Relaxed point defects in Ac3SbSe3 (C2)

Each is one defect in a periodic cell, named by the atoms that it adds and removes. Nearby atoms may have rearranged, and its site needn't be the most stable one. Unless it was free, the lattice is the bulk crystal's, which may come from another functional.

One Se vacancy (Ac36Sb12Se35), relaxed in r2SCAN+rVV10:
83
Lattice="0.0263 0 13.3894 -13.582 0 -0.0235 -0.0395 -14.2994 -20.0841" pbc="T T T"
Sb -0.632 -13.569 -18.422
Ac -3.39 -13.169 -16.79
Ac -12.753 -11.938 -15.91
Sb -6.151 -13.43 -15.122
Se -9.551 -11.204 -15.089
Se -1.727 -12.641 -14.076
Ac -6.826 -10.647 -13.409
Se -11.917 -12.63 -12.738
Ac -11.034 -9.546 -12.549
Sb -7.437 -13.545 -11.742
Se -4.106 -11.198 -11.727
Sb -0.663 -8.803 -11.731
Ac -0.89 -11.931 -10.89
Se -8.55 -10.237 -10.74
Ac -10.209 -13.092 -10.069
Ac -3.423 -8.316 -10.063
Se -11.856 -10.24 -9.363
Ac -5.95 -11.931 -9.225
Ac -12.736 -7.175 -9.226
Sb -12.976 -13.557 -8.398
Se -2.734 -11.209 -8.381
Sb -6.193 -8.786 -8.393
Se -9.525 -6.44 -8.364
Ac -9.369 -9.538 -7.533
Se -8.505 -12.64 -7.401
Se -1.704 -7.872 -7.373
Ac -0.025 -10.695 -6.679
Ac -6.799 -5.946 -6.68
Se -5.115 -12.624 -6.024
Se -11.904 -7.872 -6.028
Ac -4.215 -9.554 -5.913
Ac -11.017 -4.79 -5.846
Se -10.885 -11.214 -5.054
Se -4.08 -6.446 -5.029
Sb -0.635 -4.035 -5.013
Sb -7.35 -8.852 -4.924
Ac -7.729 -11.984 -4.26
Ac -0.894 -7.174 -4.186
Se -1.868 -10.253 -3.98
Se -8.534 -5.488 -4.041
Ac -10.189 -8.344 -3.355
Ac -3.404 -3.563 -3.355
Se -11.854 -5.485 -2.681
Ac -5.891 -7.169 -2.464
Ac -12.719 -2.399 -2.53
Sb -12.984 -8.807 -1.704
Se -2.721 -6.437 -1.667
Sb -6.171 -4.033 -1.694
Se -9.51 -1.673 -1.691
Ac -2.633 -9.566 -0.861
Ac -9.37 -4.783 -0.876
Se -8.495 -7.856 -0.684
Se -1.691 -3.094 -0.68
Ac -0.007 -5.938 -0.006
Ac -6.783 -1.172 -0.021
Se -5.104 -7.849 0.688
Se -11.885 -3.105 0.654
Ac -10.996 -0.034 0.829
Ac -4.225 -4.782 0.863
Se -10.87 -6.437 1.657
Sb -7.413 -4.018 1.671
Se -4.066 -1.672 1.658
Ac -7.658 -7.158 2.497
Ac -0.852 -2.409 2.5
Se -1.735 -5.482 2.663
Se -8.521 -0.741 2.662
Ac -10.183 -3.574 3.341
Se -5.066 -5.451 4.04
Se -11.833 -0.718 4.011
Ac -5.924 -2.356 4.192
Sb -12.954 -4.037 5
Se -2.708 -1.68 5.015
Ac -2.575 -4.784 5.833
Ac -9.339 -0.001 5.807
Se -8.469 -3.094 6.008
Ac -13.566 -1.17 6.672
Se -5.082 -3.088 7.363
Ac -4.203 0 7.529
Se -10.848 -1.67 8.342
Ac -7.644 -2.391 9.176
Se -1.727 -0.71 9.349
Se -5.041 -0.71 10.709
Ac -2.555 -0.016 12.509
